Relaxed crystal structures

Hf32BC16N15 (R-3m), no spin, relaxed in r2SCAN:
{"group": "R-3m", "cell": {"a": 12.995, "c": 15.922}, "sites": [["B", "3a", 0, 0, 0], ["N", "9e", 0.5, 0, 0], ["N", "18f", 0.253, 0, 0], ["N", "18h", 0.2502, 0.7498, 0.0002], ["C", "3b", 0, 0, 0.5], ["C", "9d", 0.5, 0, 0.5], ["C", "18g", 0.2497, 0, 0.5], ["C", "18h", 0.2493, 0.7507, 0.4986], ["Hf", "6c", 0, 0, 0.2476], ["Hf", "18h", 0.5005, 0.4995, 0.2488], ["Hf", "36i", 0.2498, -0.0001, 0.2486], ["Hf", "18h", 0.2502, 0.7498, 0.2485], ["Hf", "18h", 0.7502, 0.2498, 0.2493]]}

Hf2CN (R-3m), relaxed in OFR2:
{"group": "R-3m", "cell": {"a": 3.236, "c": 15.85}, "sites": [["Hf", "6c", 0, 0, 0.2512], ["C", "3a", 0, 0, 0], ["N", "3b", 0, 0, 0.5]]}
